Relaxed structures: R-3m LiRhO2(0001) on Pna21 ZnGeN2(120)

8 cells of LiRhO2(0001) on 1 of ZnGeN2(120), with [10-10] along [001]; the film is strained by +4.1% and −1.4% in the plane and −1.1% along its normal. The learned potential PET-MAD placed the film on the substrate, for up to three pairs of terminations. DFT then relaxed up to 6 Å on each side of the interface, with the rest of the substrate held and the rest of the film rigid, and the same atoms of each slab alone.

The interface (28 Ge, 32 Li, 56 N, 64 O, 32 Rh and 28 Zn atoms), relaxed in r2SCAN+rVV10:
240
Lattice="5.1819 0 0 0 12.6315 0 0 0 50.4" pbc="T T F"
N 3.259 1.27 6.92
N 3.144 10.575 6.98
N 3.312 4.528 7.145
N 3.149 7.552 7.202
Ge 4.92 1.263 7.341
Zn 4.992 10.712 7.264
Ge 5.034 4.415 7.398
Zn 5.046 7.581 7.352
Zn 2.563 12.243 7.745
N 0.6 2.831 7.792
Zn 2.576 2.815 7.876
N 0.751 5.887 7.873
Ge 2.618 9.168 7.936
Ge 2.614 6.019 7.969
N 0.573 12.432 8.022
N 0.742 9.143 8.111
N 3.318 9.197 9.716
N 3.135 5.905 9.782
Ge 5.167 9.221 9.827
Ge 5.171 12.347 9.839
N 3.325 12.457 9.844
N 3.146 2.844 9.93
Zn 5.16 2.831 9.939
Zn 5.158 6.048 9.9
N 0.58 10.79 10.632
N 0.744 1.166 10.71
Ge 2.61 1.251 10.75
Zn 2.601 7.632 10.735
Zn 2.614 10.775 10.728
Ge 2.598 4.423 10.754
N 0.569 7.736 10.79
N 0.73 4.434 10.861
N 3.152 1.218 12.541
N 3.322 4.525 12.458
Zn 0.004 1.337 12.591
Ge 0 4.523 12.57
Ge 0 7.679 12.567
N 3.322 7.778 12.619
Zn 0.004 10.805 12.581
N 3.152 10.791 12.71
N 0.561 6.105 13.384
Zn 2.595 2.927 13.503
Zn 2.595 6.091 13.513
N 0.731 9.119 13.474
Ge 2.591 9.217 13.527
Ge 2.591 12.373 13.524
N 0.561 3.047 13.553
N 0.731 12.371 13.636
N 3.322 12.472 15.223
Ge 0 2.995 15.331
Zn 0.004 6.121 15.345
N 3.152 9.165 15.305
Ge 0 12.47 15.334
N 3.322 3.093 15.384
Zn 0.004 9.284 15.355
N 3.152 6.107 15.474
N 0.561 1.421 16.148
N 0.731 4.434 16.239
Zn 2.595 1.407 16.277
Ge 2.591 4.533 16.291
Ge 2.591 7.689 16.288
Zn 2.595 10.874 16.267
N 0.561 10.994 16.317
N 0.731 7.687 16.4
N 3.322 7.787 17.987
Zn 0.004 1.437 18.11
N 3.152 4.481 18.07
Zn 0.004 4.6 18.12
Ge 0 7.786 18.099
Ge 0 10.942 18.096
N 3.322 11.04 18.148
N 3.152 1.423 18.239
N 0.561 9.368 18.913
Zn 2.595 6.19 19.032
Zn 2.595 9.354 19.041
N 0.731 12.381 19.003
Ge 2.591 3.005 19.053
N 0.561 6.31 19.082
Ge 2.591 12.48 19.056
N 0.731 3.003 19.164
N 3.314 3.098 20.774
N 3.143 12.438 20.847
Ge 5.18 3.105 20.85
Ge 0.012 6.258 20.859
Zn 0.005 9.38 20.862
Zn 5.169 12.559 20.852
N 3.328 6.344 20.951
N 3.159 9.365 21.024
N 0.574 4.673 21.65
N 0.743 7.707 21.706
Zn 2.578 1.506 21.822
N 0.54 1.623 21.807
Zn 2.594 4.668 21.824
Ge 2.585 7.796 21.841
N 0.711 10.978 21.818
Ge 2.561 10.951 21.81
Ge 0.011 11.007 23.543
N 3.308 11.041 23.533
Ge 0.02 1.536 23.589
Zn 0.008 4.68 23.605
Zn 0.004 7.9 23.615
N 3.165 7.73 23.668
N 3.333 1.66 23.822
N 3.194 4.668 23.945
N 0.558 12.596 24.316
N 0.736 2.998 24.407
N 0.678 6.271 24.449
N 0.551 9.569 24.433
Ge 2.408 6.258 24.502
Zn 2.447 9.448 24.483
Zn 2.492 12.581 24.505
Ge 2.504 3.1 24.625
Li 4.894 3.141 25.962
Li 4.836 6.32 25.959
Li 4.82 9.434 26.015
Li 4.855 12.551 25.988
O 2.948 3.102 26.589
O 2.957 6.315 26.726
O 2.966 12.56 26.844
O 0.343 1.519 26.905
O 0.347 4.697 26.876
O 0.336 7.875 26.944
O 2.982 9.45 26.887
O 0.337 11.023 26.979
Rh 3.76 4.704 27.832
Rh 3.763 1.531 27.873
Rh 1.19 3.119 27.88
Rh 1.191 6.278 27.888
Rh 3.77 7.862 27.923
Rh 1.203 9.438 27.946
Rh 1.2 12.596 27.939
Rh 3.774 11.017 27.963
O 4.606 3.145 28.909
O 2.016 4.691 28.912
O 4.601 6.209 28.938
O 4.6 0.032 28.994
O 2.019 1.571 28.954
O 2 7.83 28.977
O 4.614 9.411 29.021
O 2.003 11.021 29.017
Li 0.351 1.52 30.209
Li 2.917 3.123 30.192
Li 0.333 4.733 30.19
Li 2.925 6.305 30.202
Li 0.371 7.931 30.223
Li 2.954 9.467 30.228
Li 0.381 11.001 30.236
Li 2.942 12.603 30.222
O 3.872 1.542 31.461
O 1.281 3.12 31.461
O 3.872 4.699 31.461
O 1.281 6.278 31.461
O 3.872 7.857 31.461
O 1.281 9.436 31.461
O 3.872 11.015 31.461
O 1.281 12.594 31.461
Rh 2.108 1.542 32.523
Rh 4.699 3.12 32.523
Rh 2.108 4.699 32.523
Rh 4.699 6.278 32.523
Rh 2.108 7.857 32.523
Rh 4.699 9.436 32.523
Rh 2.108 11.015 32.523
Rh 4.699 12.594 32.523
O 0.344 1.541 33.586
O 2.935 3.12 33.586
O 0.344 4.699 33.586
O 2.935 6.278 33.586
O 0.344 7.857 33.586
O 2.935 9.436 33.586
O 0.344 11.015 33.586
O 2.935 12.594 33.586
Li 3.835 1.541 34.825
Li 1.244 3.12 34.825
Li 3.835 4.699 34.825
Li 1.244 6.278 34.825
Li 3.835 7.857 34.825
Li 1.244 9.436 34.825
Li 3.835 11.015 34.825
Li 1.244 12.594 34.825
O 2.145 1.542 36.066
O 4.736 3.12 36.066
O 2.145 4.699 36.066
O 4.736 6.278 36.066
O 2.145 7.857 36.066
O 4.736 9.436 36.066
O 2.145 11.015 36.066
O 4.736 12.594 36.066
Rh 0.381 1.542 37.127
Rh 2.972 3.12 37.127
Rh 0.381 4.699 37.127
Rh 2.972 6.278 37.127
Rh 0.381 7.857 37.127
Rh 2.972 9.436 37.127
Rh 0.381 11.015 37.127
Rh 2.972 12.594 37.127
O 3.799 1.541 38.19
O 1.208 3.12 38.19
O 3.799 4.699 38.19
O 1.208 6.278 38.19
O 3.799 7.857 38.19
O 1.208 9.436 38.19
O 3.799 11.015 38.19
O 1.208 12.594 38.19
Li 2.126 1.546 39.405
Li 4.731 3.116 39.421
Li 2.126 4.704 39.405
Li 4.731 6.274 39.421
Li 2.126 7.862 39.405
Li 4.731 9.432 39.421
Li 2.126 11.02 39.405
Li 4.731 12.59 39.421
O 0.43 1.543 40.633
O 0.43 4.701 40.633
O 0.43 7.859 40.633
O 0.43 11.017 40.633
O 3.083 3.12 40.66
O 3.083 6.278 40.66
O 3.083 9.436 40.66
O 3.083 12.594 40.66
Rh 3.869 1.543 41.741
Rh 1.297 3.122 41.675
Rh 3.869 4.701 41.741
Rh 1.297 6.28 41.675
Rh 3.869 7.859 41.741
Rh 1.297 9.438 41.675
Rh 3.869 11.016 41.741
Rh 1.297 12.596 41.675
O 2.087 1.543 42.739
O 2.087 4.701 42.739
O 2.087 7.858 42.739
O 2.087 11.016 42.739
O 4.758 3.121 42.814
O 4.758 6.278 42.814
O 4.758 9.436 42.814
O 4.758 12.594 42.814
Li 0.425 1.544 43.579
Li 0.425 4.701 43.579
Li 0.425 7.859 43.579
Li 0.425 11.017 43.579

The strained slab of R-3m LiRhO2(0001) alone (32 Li, 64 O and 32 Rh atoms), relaxed in r2SCAN+rVV10:
128
Lattice="5.1819 0 0 0 12.6315 0 0 0 30.72" pbc="T T F"
Li 4.662 3.123 6.574
Li 4.662 6.28 6.574
Li 4.662 9.438 6.574
Li 4.662 12.596 6.574
O 0.317 1.543 7.36
O 2.983 3.122 7.427
O 0.317 4.701 7.36
O 2.983 6.28 7.427
O 0.317 7.859 7.36
O 2.983 9.438 7.427
O 0.317 11.017 7.36
O 2.983 12.596 7.427
Rh 1.203 3.122 8.427
Rh 1.203 6.28 8.427
Rh 1.203 9.438 8.427
Rh 1.203 12.595 8.427
Rh 3.773 1.543 8.476
Rh 3.773 4.701 8.476
Rh 3.773 7.859 8.476
Rh 3.773 11.017 8.476
O 1.994 1.543 9.498
O 4.634 3.122 9.52
O 1.994 4.701 9.498
O 4.634 6.28 9.52
O 1.994 7.859 9.498
O 4.634 9.438 9.52
O 1.994 11.017 9.498
O 4.634 12.595 9.52
Li 0.346 1.544 10.742
Li 0.346 4.701 10.742
Li 0.346 7.859 10.742
Li 0.346 11.017 10.742
Li 2.96 3.123 10.767
Li 2.96 6.28 10.767
Li 2.96 9.438 10.767
Li 2.96 12.596 10.767
O 3.874 1.542 11.998
O 1.283 3.121 11.998
O 3.874 4.699 11.998
O 1.283 6.278 11.998
O 3.874 7.857 11.998
O 1.283 9.436 11.998
O 3.874 11.015 11.998
O 1.283 12.594 11.998
Rh 2.11 1.542 13.06
Rh 4.7 3.121 13.06
Rh 2.11 4.699 13.06
Rh 4.7 6.278 13.06
Rh 2.11 7.857 13.06
Rh 4.7 9.436 13.06
Rh 2.11 11.015 13.06
Rh 4.7 12.594 13.06
O 0.346 1.542 14.122
O 2.937 3.12 14.122
O 0.346 4.699 14.122
O 2.937 6.278 14.122
O 0.346 7.857 14.122
O 2.937 9.436 14.122
O 0.346 11.015 14.122
O 2.937 12.594 14.122
Li 3.837 1.541 15.362
Li 1.246 3.12 15.362
Li 3.837 4.699 15.362
Li 1.246 6.278 15.362
Li 3.837 7.857 15.362
Li 1.246 9.436 15.362
Li 3.837 11.015 15.362
Li 1.246 12.594 15.362
O 2.147 1.542 16.602
O 4.738 3.121 16.602
O 2.147 4.699 16.602
O 4.738 6.278 16.602
O 2.147 7.857 16.602
O 4.738 9.436 16.602
O 2.147 11.015 16.602
O 4.738 12.594 16.602
Rh 0.382 1.542 17.664
Rh 2.973 3.121 17.664
Rh 0.382 4.699 17.664
Rh 2.973 6.278 17.664
Rh 0.382 7.857 17.664
Rh 2.973 9.436 17.664
Rh 0.382 11.015 17.664
Rh 2.973 12.594 17.664
O 3.801 1.542 18.727
O 1.21 3.12 18.727
O 3.801 4.699 18.727
O 1.21 6.278 18.727
O 3.801 7.857 18.727
O 1.21 9.436 18.727
O 3.801 11.015 18.727
O 1.21 12.594 18.727
Li 2.127 1.546 19.942
Li 2.127 4.704 19.942
Li 2.127 7.862 19.942
Li 2.127 11.02 19.942
Li 4.732 3.116 19.957
Li 4.732 6.274 19.957
Li 4.732 9.432 19.957
Li 4.732 12.59 19.957
O 0.431 1.543 21.17
O 3.085 3.12 21.197
O 0.431 4.701 21.17
O 3.085 6.278 21.197
O 0.431 7.859 21.17
O 3.085 9.436 21.197
O 0.431 11.017 21.17
O 3.085 12.594 21.197
Rh 1.299 3.122 22.211
Rh 1.299 6.28 22.211
Rh 1.299 9.438 22.211
Rh 1.299 12.596 22.211
Rh 3.87 1.543 22.278
Rh 3.87 4.701 22.278
Rh 3.87 7.859 22.278
Rh 3.87 11.017 22.278
O 2.088 1.543 23.276
O 2.088 4.701 23.276
O 2.088 7.859 23.276
O 2.088 11.016 23.276
O 4.759 3.121 23.351
O 4.759 6.279 23.351
O 4.759 9.436 23.351
O 4.759 12.594 23.351
Li 0.427 1.544 24.116
Li 0.427 4.701 24.116
Li 0.427 7.859 24.116
Li 0.427 11.017 24.116
